Relaxed structures: Im-3m Na(110) on R-3c Ti2O3(11-20)

10 cells of Na(110) on 3 of Ti2O3(11-20), with [1-1-1] along [2-201]; the film is strained by +3.0% and −4.8% in the plane and +0.8% along its normal. The learned potential PET-MAD placed the film on the substrate, for up to three pairs of terminations. DFT then relaxed up to 6 Å on each side of the interface, with the rest of the substrate held and the rest of the film rigid, and the same atoms of each slab alone.

The interface (Na40O90Ti60), relaxed in r2SCAN+rVV10:
190
Lattice="0.6957 7.4246 0 -16.3492 0 0 0 0 35.84" pbc="T T F"
O -10.377 5.563 6.543
O -4.927 5.563 6.543
O 0.522 5.563 6.543
O -12.73 0.684 6.721
O -7.281 0.684 6.721
O -1.831 0.684 6.721
O -14.16 3.027 6.72
O -8.71 3.027 6.72
O -3.261 3.027 6.72
Ti -14.362 4.801 7.37
Ti -8.912 4.801 7.37
Ti -3.463 4.801 7.37
Ti -11.838 6.335 7.37
Ti -6.388 6.335 7.37
Ti -0.938 6.335 7.37
Ti -14.476 1.185 7.583
Ti -9.026 1.185 7.583
Ti -3.576 1.185 7.583
Ti -12.416 2.524 7.585
Ti -6.967 2.524 7.585
Ti -1.517 2.524 7.585
O -12.395 4.427 8.17
O -6.945 4.427 8.17
O -1.496 4.427 8.17
O -13.803 6.708 8.167
O -8.353 6.708 8.167
O -2.904 6.708 8.167
O -16.172 1.854 8.352
O -10.723 1.854 8.352
O -5.273 1.854 8.352
O -13.446 1.856 9.098
O -7.996 1.856 9.098
O -2.546 1.856 9.098
O -15.072 4.409 9.146
O -9.622 4.409 9.146
O -4.172 4.409 9.146
O -11.132 6.727 9.145
O -5.682 6.727 9.145
O -0.232 6.727 9.145
Ti -11.482 4.862 9.941
Ti -6.032 4.862 9.941
Ti -0.583 4.862 9.941
Ti -14.72 6.271 9.941
Ti -9.27 6.271 9.941
Ti -3.82 6.271 9.941
Ti -11.763 1.148 10.011
Ti -6.313 1.148 10.011
Ti -0.864 1.148 10.011
Ti -15.133 2.562 10.01
Ti -9.684 2.562 10.01
Ti -4.234 2.562 10.01
O -15.386 0.661 10.778
O -9.936 0.661 10.778
O -4.487 0.661 10.778
O -11.509 3.052 10.778
O -6.06 3.052 10.778
O -0.61 3.052 10.778
O -13.101 5.567 10.905
O -7.651 5.567 10.905
O -2.201 5.567 10.905
O -15.825 5.569 11.548
O -10.376 5.569 11.548
O -4.926 5.569 11.548
O -12.703 0.688 11.708
O -7.253 0.688 11.708
O -1.803 0.688 11.708
O -14.198 3.024 11.708
O -8.748 3.024 11.708
O -3.299 3.024 11.708
Ti -14.547 1.154 12.509
Ti -9.098 1.154 12.509
Ti -3.648 1.154 12.509
Ti -12.353 2.559 12.509
Ti -6.904 2.559 12.509
Ti -1.454 2.559 12.509
Ti -14.2 4.866 12.509
Ti -8.75 4.866 12.509
Ti -3.3 4.866 12.509
Ti -12.005 6.271 12.509
Ti -6.556 6.271 12.509
Ti -1.106 6.271 12.509
O -12.345 4.403 13.295
O -6.895 4.4 13.289
O -1.444 4.397 13.289
O -13.861 6.739 13.29
O -8.41 6.738 13.289
O -2.959 6.733 13.293
O -10.725 1.861 13.459
O -5.277 1.851 13.457
O 0.174 1.855 13.46
O -2.549 1.847 14.11
O -13.452 1.863 14.111
O -8.001 1.858 14.11
O -15.051 4.412 14.252
O -9.611 4.411 14.255
O -4.152 4.391 14.25
O -11.155 6.745 14.252
O -5.696 6.729 14.253
O -0.252 6.721 14.252
Ti -6.002 4.835 15.023
Ti -0.559 4.829 15.029
Ti -11.465 4.86 15.037
Ti -14.744 6.302 15.032
Ti -9.305 6.306 15.025
Ti -3.843 6.277 15.032
Ti -0.935 1.137 15.072
Ti -11.836 1.167 15.076
Ti -6.388 1.152 15.071
Ti -4.166 2.543 15.072
Ti -15.067 2.572 15.073
Ti -9.614 2.564 15.073
O -4.513 0.689 15.849
O -6.041 3.002 15.849
O -15.406 0.716 15.853
O -9.958 0.713 15.851
O -11.489 3.022 15.854
O -0.596 2.991 15.853
O -7.653 5.572 15.945
O -2.208 5.525 15.967
O -13.098 5.607 15.974
O -10.38 5.58 16.606
O -4.926 5.558 16.602
O 0.521 5.566 16.595
O -1.829 0.641 16.811
O -12.71 0.708 16.81
O -7.272 0.686 16.812
O -8.721 3.034 16.812
O -3.293 2.999 16.807
O -14.176 3.065 16.813
Ti -8.71 4.921 17.495
Ti -3.271 4.884 17.516
Ti -14.168 4.959 17.532
Ti -12.034 6.248 17.532
Ti -6.595 6.222 17.487
Ti -1.143 6.169 17.532
Ti -14.618 1.183 17.634
Ti -1.388 2.52 17.633
Ti -9.182 1.13 17.65
Ti -3.767 1.085 17.659
Ti -12.238 2.618 17.664
Ti -6.806 2.596 17.651
O -1.581 4.263 18.437
O -12.416 4.386 18.372
O -6.957 4.366 18.356
O -2.897 6.742 18.364
O -8.335 6.784 18.358
O -13.731 6.868 18.446
O -5.279 1.843 18.52
O -10.713 1.87 18.51
O 0.171 1.852 18.502
Na -16.191 0 20.024
Na 0.12 3.704 20.045
Na -6.357 0.909 20.399
Na -9.763 2.87 20.394
Na -9.287 6.644 20.404
Na -3.226 2.843 20.483
Na -6.23 4.603 20.482
Na -12.974 0.914 20.551
Na -12.762 4.738 20.581
Na -2.636 6.459 20.589
Na -1.563 0.893 23.296
Na -14.529 2.897 23.332
Na -8.217 0.015 23.411
Na -7.905 3.68 23.438
Na -1.232 4.581 23.415
Na -10.924 5.341 23.426
Na -4.483 5.816 23.427
Na -14.178 6.614 23.43
Na -11.313 1.611 23.514
Na -4.792 2.118 23.508
Na -13.104 0.393 26.392
Na -6.494 1.135 26.392
Na 0.115 1.878 26.392
Na -9.625 2.62 26.392
Na -3.016 3.362 26.392
Na -12.756 4.105 26.392
Na -6.146 4.847 26.392
Na 0.463 5.59 26.392
Na -9.277 6.332 26.392
Na -2.668 7.075 26.392
Na -8.233 0.025 29.372
Na -1.624 0.768 29.372
Na -11.364 1.51 29.372
Na -4.755 2.253 29.372
Na -14.495 2.995 29.372
Na -7.886 3.738 29.372
Na -1.276 4.48 29.372
Na -11.016 5.223 29.372
Na -4.407 5.965 29.372
Na -14.147 6.708 29.372

The strained slab of Im-3m Na(110) alone (Na40), relaxed in r2SCAN+rVV10:
40
Lattice="0.6957 7.4246 0 -16.3492 0 0 0 0 22.4" pbc="T T F"
Na -13.114 0.414 6.777
Na -6.522 1.131 6.792
Na 0.1 1.873 6.798
Na -9.647 2.632 6.777
Na -3.028 3.367 6.782
Na -12.776 4.128 6.78
Na -6.168 4.844 6.794
Na 0.435 5.592 6.785
Na -9.294 6.345 6.781
Na -2.694 7.081 6.784
Na -8.254 0.008 9.702
Na -1.64 0.771 9.701
Na -11.373 1.513 9.691
Na -4.77 2.25 9.693
Na -14.499 3.003 9.697
Na -7.905 3.726 9.701
Na -1.29 4.476 9.7
Na -11.033 5.222 9.694
Na -4.415 5.971 9.7
Na -14.158 6.709 9.688
Na -13.114 0.398 12.644
Na -6.505 1.14 12.644
Na 0.105 1.882 12.644
Na -9.635 2.625 12.644
Na -3.026 3.367 12.644
Na -12.766 4.11 12.644
Na -6.157 4.852 12.644
Na 0.453 5.595 12.644
Na -9.287 6.337 12.644
Na -2.678 7.08 12.644
Na -8.244 0.03 15.623
Na -1.634 0.773 15.623
Na -11.374 1.515 15.623
Na -4.765 2.258 15.623
Na -14.505 3 15.623
Na -7.896 3.743 15.623
Na -1.286 4.485 15.623
Na -11.027 5.227 15.623
Na -4.417 5.97 15.623
Na -14.157 6.712 15.623
